Relaxed structures from a DFT study of self-trapped holes (a peroxide at charge +2) in amorphous In-Ga-Zn oxide (In:Ga:Zn = 1:1:2)

They can include metastable forms and reference structures, such as a clean host or a free molecule. Learned potentials proposed many of the starting structures, and made any amorphous part.

A periodic cell (Ga18In18O90Zn36, charge +2), relaxed in r2SCAN:
162
Lattice="12.7258 0 0 0 12.7258 0 0 0 12.7258" pbc="T T T"
Zn 6.266 10.182 0.022
In 6.524 5.922 0.124
Zn 10.8 7.236 0.104
O 7.206 11.82 0.062
Ga 0.676 8.824 0.234
In 3.584 2.221 0.306
O 4.441 4.105 0.27
O 12.438 0.985 0.429
O 9.98 12.18 0.385
O 9.885 2.416 0.47
O 7.603 7.724 0.546
Zn 0.736 5.549 0.587
O 2.355 8.392 0.739
O 12.359 10.301 0.737
O 12.595 7.307 0.953
Ga 8.285 3.139 1.057
In 0.974 12.096 1.076
O 6.953 1.855 1.162
O 2.212 1.172 1.43
O 12.265 4.263 1.364
Zn 3.581 9.695 1.473
Zn 8.487 11.566 1.549
O 2.537 5.486 1.573
O 9.497 9.711 1.609
Zn 10.748 0.85 1.699
Zn 0.399 2.468 1.775
O 5.611 9.736 1.851
O 5.608 5.871 2.046
Ga 8.786 8.039 1.977
O 10.241 6.847 2.055
Ga 4.198 4.671 2.156
Zn 10.654 4.902 2.377
Zn 2.374 7.25 2.375
O 2.395 10.964 2.376
O 4.366 2.764 2.603
O 8.863 4.069 2.557
In 11.167 10.605 2.579
O 4.97 12.667 2.711
Zn 3.112 0.04 2.836
Zn 12.006 7.45 2.841
Zn 6.013 1.523 2.876
In 5.75 7.782 2.892
O 11.643 1.931 3.026
O 12.702 12.055 2.955
O 9.996 12.239 3.101
O 3.745 8.276 3.195
Ga 5.776 11.093 3.151
O 7.509 11.591 3.253
O 1.431 2.858 3.517
O 7.745 7.858 3.454
O 0.996 6.839 3.83
O 11.961 9.104 3.767
Ga 3.213 2.915 4.041
O 3.467 4.797 4.04
Ga 7.993 3.771 4.128
Zn 0.211 0.971 4.217
O 7.187 2.105 4.245
In 0.979 4.771 4.156
O 11.54 4.781 4.176
In 1.111 10.746 4.188
Ga 8.89 11.703 4.443
O 2.06 0.039 4.545
Zn 10.908 2.864 4.502
O 5.258 10.419 4.743
O 6.961 5.011 4.944
O 5.579 7.4 5.095
In 3.997 8.843 5.26
O 9.24 3.155 5.425
Zn 4.433 5.841 5.372
In 7.681 6.963 5.371
O 1.958 9.323 5.393
O 9.368 10.221 5.428
Ga 1.332 7.576 5.58
Zn 10.895 5.726 5.685
O 12.342 10.908 5.684
O 3.318 2.304 5.751
O 9.766 7.222 5.819
In 11.18 9.128 5.826
O 12.022 1.823 5.864
O 8.817 0.077 5.963
Ga 8.024 1.748 5.957
Ga 2.964 0.502 6.072
O 1.203 4.525 6.2
O 2.983 7.074 6.27
O 12.429 7.353 6.396
Zn 5.686 11.103 6.473
Zn 6.375 4.071 6.637
O 4.629 12.675 6.648
Zn 10.621 0.995 6.859
O 6.573 2.183 6.995
Zn 12.691 3.246 7.034
O 4.691 4.911 7.091
In 2.908 3.815 7.258
O 11.112 4.524 7.344
O 4.439 9.62 7.266
Zn 0.191 11.613 7.334
O 7.546 7.457 7.444
In 9.134 10.959 7.399
O 1.915 12.651 7.459
O 7.954 4.785 7.592
O 7.064 10.492 7.686
Zn 9.424 7.6 7.803
Ga 5.376 1.1 7.879
O 9.197 1.965 7.852
Zn 6.197 8.753 7.857
O 11.086 12.177 7.878
Ga 9.456 3.811 8.004
Zn 12.162 6.178 7.967
O 10.371 9.308 7.969
Zn 3.579 7.098 8.137
In 2.912 10.389 8.376
O 4.018 2.202 8.52
O 1.304 2.92 8.51
O 0.899 10.302 8.606
O 2.481 5.517 8.778
In 6.798 5.906 8.936
O 5.321 7.38 8.989
O 1.057 5.968 9.061
O 6.311 0.22 9.162
In 2.3 1.073 9.247
Zn 8.08 1.051 9.208
O 10.741 6.878 9.153
O 8.826 11.876 9.346
O 2.979 8.482 9.605
Zn 6.955 11.145 9.625
Ga 10.636 12.202 9.655
O 3.413 11.933 9.754
O 9.402 4.06 9.859
Zn 11.07 8.861 9.879
Zn 4.555 3.26 10.138
O 6.1 4.237 10.05
O 0.632 0.312 10.237
In 1.354 4.077 10.325
Ga 9.777 5.793 10.38
O 8.099 6.611 10.453
Zn 1.548 7.411 10.451
O 10.69 1.04 10.567
O 11.334 10.793 10.575
In 0.713 10.886 10.573
Zn 7.741 3.526 10.806
In 4.77 8.497 10.761
O 6.728 9.545 10.778
O 2.903 2.671 10.962
O 0.36 8.765 11.113
O 7.713 1.559 11.171
Ga 12.345 1.365 11.341
O 12.537 3.177 11.307
Zn 8.162 8.324 11.416
O 1.698 5.745 11.593
O 10.077 8.627 11.639
Ga 3.728 11.776 11.561
O 10.752 5.598 11.884
Zn 9.387 0.898 11.979
O 4.908 6.859 11.981
O 4.41 10.153 12.096
O 1.992 11.414 12.13
O 4.682 0.585 12.178
Ga 6.54 0.745 12.434
Zn 3.434 5.753 12.446
Zn 10.529 10.416 12.414
Zn 11.096 3.805 12.461
O 7.812 4.397 12.55

A periodic cell (Ga18In18O90Zn36, charge +2), relaxed in HSE06:
162
Lattice="12.7258 0 0 0 12.7258 0 0 0 12.7258" pbc="T T T"
Zn 6.234 10.208 0.021
Zn 10.807 7.236 0.098
O 7.195 11.827 0.081
In 6.536 5.937 0.163
Ga 0.688 8.839 0.241
In 3.566 2.207 0.279
O 4.421 4.072 0.288
O 12.447 0.984 0.431
O 9.976 12.181 0.376
O 9.877 2.424 0.463
Zn 0.745 5.563 0.595
O 7.625 7.712 0.55
O 12.367 10.31 0.742
O 2.352 8.405 0.771
O 12.599 7.322 0.947
Ga 8.281 3.139 1.056
In 0.981 12.104 1.083
O 6.952 1.858 1.16
O 2.221 1.175 1.425
O 12.255 4.274 1.35
Zn 3.574 9.685 1.531
Zn 8.497 11.551 1.549
O 2.547 5.495 1.561
O 9.511 9.704 1.617
Zn 10.753 0.843 1.692
Zn 0.381 2.483 1.785
O 5.6 9.736 1.861
O 5.586 5.881 2.046
Ga 8.792 8.041 1.986
O 10.244 6.853 2.051
Ga 4.189 4.661 2.156
Zn 10.646 4.909 2.378
Zn 2.38 7.24 2.39
O 2.389 10.982 2.384
O 4.36 2.771 2.631
O 8.855 4.064 2.557
In 11.175 10.6 2.575
O 4.98 12.661 2.749
Zn 3.122 0.049 2.835
Zn 12.007 7.463 2.836
Zn 5.998 1.537 2.87
In 5.748 7.779 2.909
O 11.64 1.922 3.029
O 12.703 12.046 2.954
O 10.001 12.222 3.093
O 3.757 8.266 3.207
Ga 5.787 11.088 3.166
O 7.523 11.558 3.26
O 7.738 7.842 3.449
O 1.425 2.889 3.512
O 0.989 6.826 3.834
O 11.944 9.108 3.769
Ga 3.199 2.942 4.047
O 3.453 4.815 4.032
Ga 7.99 3.767 4.128
Zn 0.2 0.968 4.224
O 7.182 2.11 4.238
In 0.956 4.773 4.181
O 11.53 4.78 4.177
In 1.119 10.768 4.192
Ga 8.9 11.701 4.44
O 2.056 0.053 4.543
Zn 10.909 2.862 4.506
O 5.271 10.401 4.752
O 6.976 5.011 4.951
O 5.58 7.4 5.098
In 4.001 8.844 5.263
O 1.972 9.317 5.335
O 9.23 3.143 5.418
Zn 4.414 5.85 5.372
In 7.68 6.955 5.365
O 9.398 10.238 5.436
Ga 1.332 7.591 5.567
O 3.308 2.323 5.747
Zn 10.869 5.702 5.695
O 12.379 10.885 5.7
O 9.763 7.215 5.801
In 11.194 9.138 5.825
Ga 8.009 1.746 5.942
O 12.004 1.826 5.87
O 8.812 0.081 5.95
Ga 2.939 0.53 6.075
O 1.193 4.516 6.208
O 2.979 7.095 6.272
O 12.438 7.375 6.395
Zn 5.658 11.108 6.483
Zn 6.36 4.072 6.644
O 4.591 12.675 6.657
Zn 10.599 0.988 6.858
O 6.559 2.172 6.976
Zn 12.684 3.237 7.049
O 4.659 4.902 7.079
In 2.891 3.808 7.258
O 4.438 9.611 7.271
Zn 0.213 11.633 7.339
O 1.839 0.058 7.441
O 11.1 4.525 7.35
O 7.555 7.443 7.426
In 9.133 10.954 7.393
O 7.94 4.773 7.603
O 7.067 10.486 7.671
Zn 9.436 7.596 7.778
Zn 6.21 8.738 7.831
Ga 5.364 1.097 7.868
O 9.186 1.967 7.857
O 11.087 12.174 7.872
Ga 9.444 3.806 8.011
Zn 12.18 6.183 7.958
O 10.363 9.312 7.957
Zn 3.607 7.049 8.135
O 4.009 2.193 8.517
O 1.305 2.942 8.527
In 2.953 10.309 8.456
O 0.952 10.336 8.618
O 2.453 5.519 8.776
In 6.823 5.908 8.947
O 5.345 7.37 8.985
O 6.305 0.208 9.138
O 1.076 5.964 9.063
O 10.75 6.883 9.14
Zn 8.068 1.038 9.206
In 2.287 1.078 9.237
O 8.833 11.869 9.33
O 3.017 8.446 9.626
Zn 6.964 11.132 9.604
Ga 10.638 12.198 9.641
O 3.395 11.926 9.745
O 9.396 4.07 9.857
Zn 11.048 8.869 9.866
O 6.105 4.235 10.024
Zn 4.56 3.255 10.113
O 0.648 0.319 10.257
In 1.354 4.07 10.338
Ga 9.792 5.799 10.363
O 8.124 6.624 10.431
Zn 1.556 7.405 10.466
O 10.699 1.021 10.568
O 11.348 10.795 10.558
In 0.716 10.901 10.578
Zn 7.733 3.537 10.816
In 4.808 8.468 10.767
O 6.735 9.538 10.781
O 2.905 2.677 10.956
O 0.402 8.787 11.124
O 7.701 1.557 11.169
Ga 12.346 1.36 11.346
O 12.538 3.167 11.297
Zn 8.172 8.319 11.422
O 1.71 5.729 11.59
O 10.087 8.639 11.635
Ga 3.72 11.772 11.552
O 10.743 5.603 11.875
Zn 9.388 0.908 11.974
O 4.933 6.826 11.965
O 4.41 10.146 12.049
O 1.988 11.427 12.133
O 4.679 0.578 12.176
Ga 6.538 0.747 12.441
Zn 11.102 3.811 12.446
Zn 3.449 5.73 12.446
Zn 10.552 10.425 12.408
O 7.781 4.397 12.565

A periodic cell (Ga18In18O90Zn36, charge +1, net moment 1 μB), relaxed in r2SCAN:
162
Lattice="12.7258 0 0 0 12.7258 0 0 0 12.7258" pbc="T T T"
Zn 6.255 10.151 0.029
In 3.511 2.194 0.145
In 6.578 5.967 0.059
Zn 10.794 7.257 0.122
O 7.207 11.789 0.111
O 4.379 4.062 0.242
Ga 0.673 8.827 0.244
O 12.441 0.995 0.401
O 9.912 2.424 0.443
O 9.96 12.213 0.354
Zn 0.751 5.552 0.58
O 7.599 7.783 0.566
O 12.349 10.317 0.747
O 2.33 8.42 0.81
Ga 8.304 3.127 1.039
O 12.58 7.314 0.965
In 0.978 12.105 1.089
O 7.006 1.807 1.169
O 2.213 1.191 1.42
O 12.274 4.266 1.353
Zn 3.578 9.696 1.513
O 2.54 5.496 1.579
O 9.506 9.751 1.627
Zn 8.504 11.607 1.562
Zn 10.777 0.889 1.651
Zn 0.435 2.486 1.773
O 5.594 9.73 1.864
O 5.616 5.859 1.989
Ga 8.785 8.078 1.998
Ga 4.204 4.649 2.105
O 10.237 6.881 2.086
Zn 10.679 4.931 2.365
Zn 2.373 7.24 2.409
O 2.402 10.988 2.398
O 8.909 4.058 2.525
O 4.403 2.778 2.637
In 11.184 10.612 2.597
O 4.984 12.661 2.741
Zn 3.127 0.074 2.834
Zn 6.007 1.539 2.867
Zn 12.03 7.449 2.866
In 5.73 7.753 2.881
O 11.661 1.926 3.011
O 12.702 12.058 2.974
O 9.953 12.269 3.018
O 3.738 8.274 3.232
Ga 5.77 11.075 3.172
O 7.513 11.569 3.258
O 1.44 2.847 3.528
O 7.724 7.893 3.456
O 11.981 9.117 3.772
O 1.004 6.851 3.883
Ga 3.236 2.932 4.05
O 3.435 4.819 4.011
Ga 8.044 3.753 4.094
Zn 0.258 0.997 4.226
O 7.224 2.092 4.221
In 1.024 4.779 4.169
O 11.568 4.808 4.173
In 1.143 10.735 4.21
Ga 8.9 11.726 4.43
O 2.076 0.038 4.549
Zn 10.954 2.897 4.489
O 5.272 10.379 4.757
O 7.026 5.007 4.886
O 5.567 7.373 5.077
In 3.997 8.809 5.314
O 9.273 3.137 5.399
Zn 4.391 5.844 5.356
In 7.676 6.955 5.353
O 1.954 9.279 5.434
O 9.42 10.253 5.394
O 3.326 2.31 5.746
Zn 10.951 5.785 5.693
Ga 1.335 7.521 5.685
O 12.37 10.918 5.689
O 12.05 1.864 5.844
O 9.751 7.248 5.804
In 11.208 9.137 5.831
O 8.849 0.086 5.949
Ga 8.053 1.751 5.937
Ga 2.983 0.512 6.082
O 1.27 4.559 6.209
O 2.976 7.038 6.411
O 12.38 7.341 6.418
Zn 5.69 11.115 6.479
Zn 6.443 4.07 6.578
O 4.683 12.715 6.577
Zn 10.674 1.049 6.876
O 6.628 2.185 6.999
Zn 12.713 3.314 7.032
O 4.768 4.871 6.965
In 2.962 3.795 7.301
O 11.09 4.553 7.338
O 4.454 9.665 7.27
Zn 0.228 11.64 7.334
O 7.493 7.457 7.422
In 9.152 10.989 7.374
O 1.929 12.661 7.457
O 7.982 4.821 7.571
O 7.094 10.463 7.655
Zn 9.355 7.657 7.763
Zn 6.141 8.739 7.847
Ga 5.392 1.114 7.858
O 9.232 1.981 7.858
O 10.371 9.33 7.948
O 11.11 12.202 7.864
Ga 9.46 3.834 8.019
Zn 11.985 6.238 8.096
Zn 3.523 6.727 8.327
In 2.883 10.255 8.412
O 4.024 2.158 8.491
O 1.269 2.874 8.454
O 0.869 10.287 8.608
In 6.772 5.891 8.922
O 5.302 7.365 8.989
O 6.33 0.188 9.11
Zn 8.076 1.049 9.172
O 3.165 4.958 9.156
O 0.732 6.039 9.174
O 10.497 6.937 9.207
In 2.307 1.087 9.256
O 8.848 11.887 9.328
O 2.947 8.394 9.615
Zn 6.966 11.126 9.581
Ga 10.658 12.231 9.639
O 3.37 11.854 9.753
O 9.346 4.066 9.876
Zn 11.007 8.889 9.879
Zn 4.361 3.543 9.983
O 6.098 4.219 9.994
O 0.621 0.299 10.224
In 1.344 4.23 10.164
Ga 9.642 5.796 10.45
Zn 1.408 7.381 10.37
O 10.718 1.072 10.548
O 7.941 6.573 10.598
O 11.319 10.809 10.571
In 0.711 10.897 10.576
In 4.743 8.467 10.749
Zn 7.664 3.48 10.791
O 6.715 9.557 10.762
O 2.822 2.607 10.904
O 0.346 8.802 11.137
O 7.697 1.518 11.16
Ga 12.389 1.425 11.301
O 12.589 3.23 11.266
Zn 8.144 8.362 11.418
Ga 3.725 11.732 11.55
O 1.685 5.794 11.63
O 10.053 8.652 11.66
Zn 9.399 0.942 11.932
O 10.631 5.606 11.944
O 4.905 6.864 12.004
O 4.403 10.113 12.099
O 1.988 11.415 12.148
O 4.688 0.521 12.193
Ga 6.538 0.716 12.445
Zn 11.144 3.822 12.419
Zn 3.428 5.734 12.398
Zn 10.544 10.434 12.415
O 7.763 4.35 12.539

A periodic cell (Ga18In18O90Zn36, charge +1, net moment 1 μB), relaxed in HSE06:
162
Lattice="12.7258 0 0 0 12.7258 0 0 0 12.7258" pbc="T T T"
Zn 6.217 10.203 0.022
In 6.549 5.957 0.143
Zn 10.8 7.25 0.11
O 7.189 11.815 0.08
In 3.514 2.194 0.152
O 4.373 4.049 0.281
Ga 0.686 8.842 0.252
O 12.463 1.004 0.41
O 9.888 2.431 0.438
O 9.972 12.197 0.366
Zn 0.747 5.57 0.602
O 7.625 7.73 0.562
O 12.365 10.324 0.746
O 2.335 8.419 0.822
Ga 8.287 3.133 1.029
O 12.583 7.333 0.962
In 0.986 12.12 1.087
O 6.971 1.837 1.151
O 12.254 4.277 1.339
O 2.239 1.189 1.413
Zn 8.497 11.56 1.543
O 2.542 5.503 1.581
Zn 3.571 9.687 1.556
O 9.518 9.717 1.625
Zn 10.761 0.862 1.668
Zn 0.395 2.496 1.777
O 5.589 9.734 1.868
O 5.578 5.876 2.027
Ga 8.792 8.058 1.998
Ga 4.179 4.646 2.137
O 10.239 6.864 2.073
Zn 10.66 4.917 2.367
Zn 2.376 7.237 2.422
O 2.398 10.996 2.396
O 8.878 4.056 2.525
In 11.186 10.616 2.58
O 4.395 2.794 2.679
Zn 3.134 0.071 2.829
O 4.991 12.657 2.765
Zn 5.994 1.548 2.857
Zn 12.014 7.465 2.856
In 5.733 7.768 2.908
O 11.653 1.925 3.011
O 12.718 12.052 2.963
O 10.002 12.237 3.081
O 3.751 8.267 3.239
Ga 5.787 11.079 3.182
O 7.528 11.541 3.26
O 7.723 7.864 3.45
O 1.431 2.88 3.52
O 11.95 9.121 3.769
O 0.989 6.838 3.874
O 3.412 4.832 4.027
Ga 3.21 2.951 4.063
Ga 8.025 3.75 4.098
Zn 0.23 0.986 4.217
O 7.202 2.1 4.221
In 0.992 4.779 4.193
O 11.552 4.791 4.172
In 1.143 10.764 4.203
Ga 8.909 11.705 4.43
O 2.075 0.05 4.547
Zn 10.939 2.873 4.493
O 5.277 10.382 4.763
O 7.029 5.012 4.903
O 5.572 7.387 5.091
In 4.002 8.826 5.306
O 9.252 3.123 5.395
Zn 4.388 5.856 5.359
In 7.68 6.953 5.351
O 1.971 9.29 5.364
O 9.417 10.247 5.425
Ga 1.336 7.559 5.637
Zn 10.897 5.732 5.688
O 12.398 10.888 5.702
O 3.298 2.325 5.754
O 9.759 7.229 5.788
In 11.207 9.146 5.824
O 8.824 0.078 5.947
Ga 8.025 1.74 5.922
O 12.023 1.841 5.853
Ga 2.959 0.529 6.084
O 1.23 4.549 6.223
O 2.968 7.068 6.377
O 12.408 7.371 6.412
Zn 5.662 11.126 6.488
Zn 6.417 4.074 6.594
O 4.642 12.718 6.613
Zn 10.63 1.013 6.861
O 6.605 2.18 6.984
Zn 12.7 3.264 7.04
O 4.725 4.868 6.976
In 2.923 3.804 7.286
O 11.088 4.538 7.338
O 4.445 9.651 7.273
Zn 0.234 11.635 7.344
O 1.875 0.019 7.447
O 7.529 7.455 7.406
In 9.137 10.97 7.381
O 7.971 4.805 7.575
O 7.08 10.475 7.66
Zn 9.399 7.627 7.753
Zn 6.173 8.738 7.824
Ga 5.379 1.123 7.868
O 9.217 1.976 7.861
O 10.361 9.325 7.947
O 11.104 12.186 7.863
Ga 9.449 3.819 8.016
Zn 12.075 6.214 8.014
Zn 3.577 6.794 8.264
O 4.01 2.181 8.498
O 1.268 2.89 8.48
In 2.927 10.234 8.47
O 0.926 10.308 8.623
In 6.818 5.911 8.925
O 5.342 7.369 8.98
O 6.322 0.196 9.111
O 3.027 5.066 9.089
Zn 8.075 1.041 9.187
In 2.29 1.09 9.239
O 0.812 6.002 9.182
O 10.62 6.912 9.164
O 8.847 11.875 9.322
O 3 8.381 9.627
Zn 6.969 11.127 9.588
Ga 10.654 12.212 9.633
O 3.372 11.875 9.743
O 9.346 4.076 9.863
Zn 11.01 8.886 9.865
Zn 4.369 3.536 9.967
O 6.079 4.256 9.975
O 0.643 0.306 10.246
In 1.341 4.162 10.234
Ga 9.712 5.802 10.399
Zn 1.498 7.373 10.441
O 8.042 6.614 10.495
O 10.715 1.036 10.558
O 11.34 10.799 10.556
In 0.716 10.901 10.581
Zn 7.655 3.519 10.795
In 4.796 8.448 10.756
O 6.725 9.546 10.773
O 2.84 2.651 10.909
O 0.403 8.802 11.142
O 7.695 1.545 11.159
Ga 12.372 1.396 11.319
O 12.556 3.201 11.258
Zn 8.157 8.341 11.428
Ga 3.716 11.743 11.542
O 1.691 5.757 11.635
O 10.072 8.653 11.645
O 10.67 5.61 11.907
Zn 9.395 0.922 11.951
O 4.924 6.833 11.986
O 4.399 10.117 12.049
O 1.986 11.426 12.144
O 4.675 0.541 12.174
Ga 6.53 0.736 12.43
Zn 11.126 3.819 12.416
Zn 3.433 5.729 12.434
Zn 10.556 10.44 12.41
O 7.74 4.376 12.548

A periodic cell (Ga18In18O90Zn36, charge +1, net moment 1 μB), relaxed in HSE06:
162
Lattice="12.7258 0 0 0 12.7258 0 0 0 12.7258" pbc="T T T"
Zn 6.221 10.194 0.02
In 3.515 2.199 0.119
In 6.551 5.971 0.141
Zn 10.809 7.263 0.126
O 7.192 11.806 0.096
O 4.363 4.052 0.28
Ga 0.69 8.845 0.264
O 9.974 12.194 0.336
O 12.477 1.005 0.372
O 9.89 2.433 0.422
Zn 0.741 5.59 0.599
O 7.618 7.751 0.566
O 12.374 10.337 0.737
O 2.334 8.425 0.841
Ga 8.291 3.13 1.023
O 12.582 7.348 0.996
In 1.004 12.14 1.069
O 6.975 1.838 1.163
O 12.255 4.279 1.325
O 2.237 1.234 1.414
Zn 8.517 11.553 1.542
Zn 10.784 0.848 1.613
O 2.545 5.523 1.554
Zn 3.577 9.69 1.557
O 9.541 9.716 1.622
Zn 0.425 2.516 1.768
O 5.592 9.743 1.869
O 5.581 5.882 2.024
Ga 8.791 8.069 2.003
Ga 4.173 4.659 2.131
O 10.236 6.874 2.083
Zn 10.664 4.927 2.358
Zn 2.365 7.232 2.443
O 2.439 11.039 2.374
O 8.869 4.069 2.511
In 11.214 10.619 2.576
O 4.41 2.819 2.717
Zn 3.169 0.118 2.806
O 5.025 12.676 2.766
Zn 6.009 1.573 2.885
Zn 11.992 7.473 2.907
In 5.726 7.778 2.894
O 0.022 12.054 2.941
O 11.685 1.882 2.963
O 10.021 12.24 3.056
O 3.745 8.276 3.24
Ga 5.806 11.09 3.181
O 7.555 11.522 3.267
O 7.715 7.881 3.448
O 1.408 2.924 3.544
O 11.98 9.152 3.793
O 0.973 6.847 3.907
O 3.391 4.874 4.017
Ga 3.189 3.002 4.068
Ga 7.991 3.771 4.067
Zn 0.253 0.973 4.207
O 7.274 2.087 4.231
O 11.496 4.743 4.171
In 1.205 10.805 4.179
In 0.91 4.796 4.269
Zn 10.937 2.799 4.412
Ga 8.942 11.722 4.421
O 2.112 0.096 4.526
O 5.289 10.394 4.761
O 6.988 4.997 4.911
O 5.567 7.391 5.078
Zn 4.371 5.869 5.349
In 7.65 6.95 5.34
In 4.021 8.84 5.307
O 9.293 3.255 5.365
O 2.002 9.337 5.357
O 9.482 10.266 5.421
Ga 1.353 7.612 5.648
Zn 10.397 5.232 5.69
O 12.462 11.019 5.673
O 12.015 1.839 5.829
O 3.29 2.375 5.76
O 9.709 6.984 5.792
O 8.869 0.119 5.923
In 11.327 9.267 5.866
Ga 8.071 1.793 5.961
Ga 2.982 0.572 6.073
O 1.188 4.588 6.292
O 2.977 7.092 6.385
O 12.476 7.584 6.503
Zn 5.66 11.147 6.485
O 4.669 0.032 6.575
Zn 6.405 4.103 6.627
Zn 10.646 0.975 6.834
O 6.611 2.209 6.977
O 4.712 4.915 6.989
Zn 12.69 3.231 7.06
In 2.913 3.815 7.312
O 4.463 9.668 7.275
O 1.904 0.066 7.438
O 11.064 4.455 7.407
O 7.519 7.456 7.406
In 9.134 10.96 7.375
Zn 0.28 11.698 7.353
O 8.001 4.785 7.609
O 7.087 10.479 7.641
Zn 9.417 7.591 7.676
O 9.199 1.958 7.832
Zn 11.985 6.242 7.825
Zn 6.172 8.741 7.821
Ga 5.389 1.142 7.857
O 10.353 9.308 7.915
O 11.113 12.167 7.858
Ga 9.442 3.777 8.134
Zn 3.629 6.702 8.257
O 4.021 2.187 8.492
O 1.258 2.873 8.485
In 2.929 10.2 8.472
O 0.932 10.329 8.609
In 6.842 5.927 8.938
O 5.349 7.37 8.988
O 6.323 0.186 9.085
O 3.031 5.016 9.13
O 10.596 6.897 9.14
Zn 8.07 1.019 9.196
O 0.611 6.037 9.19
In 2.314 1.09 9.251
O 8.85 11.865 9.314
O 2.993 8.355 9.618
Zn 6.963 11.118 9.574
Ga 10.659 12.2 9.626
O 3.386 11.857 9.732
Zn 10.984 8.864 9.839
Zn 4.346 3.608 9.927
O 9.349 4.054 9.95
O 6.092 4.262 9.96
O 0.635 0.296 10.214
In 1.35 4.162 10.22
Ga 9.72 5.811 10.414
Zn 1.489 7.383 10.427
O 10.71 1.038 10.53
O 8.042 6.607 10.529
O 11.338 10.778 10.535
In 0.714 10.896 10.576
Zn 7.618 3.509 10.822
In 4.788 8.442 10.752
O 6.726 9.546 10.764
O 2.834 2.63 10.897
O 7.683 1.531 11.162
O 12.549 3.207 11.227
O 0.415 8.808 11.154
Ga 12.376 1.401 11.284
Zn 8.159 8.35 11.43
Ga 3.726 11.735 11.531
O 1.669 5.772 11.611
O 10.075 8.647 11.636
Zn 9.396 0.927 11.933
O 10.693 5.628 11.911
O 4.919 6.831 11.985
O 4.401 10.107 12.044
O 1.993 11.442 12.127
O 4.678 0.529 12.181
Zn 11.131 3.822 12.401
Zn 3.419 5.733 12.421
Zn 10.568 10.433 12.399
Ga 6.53 0.725 12.453
O 7.727 4.378 12.559
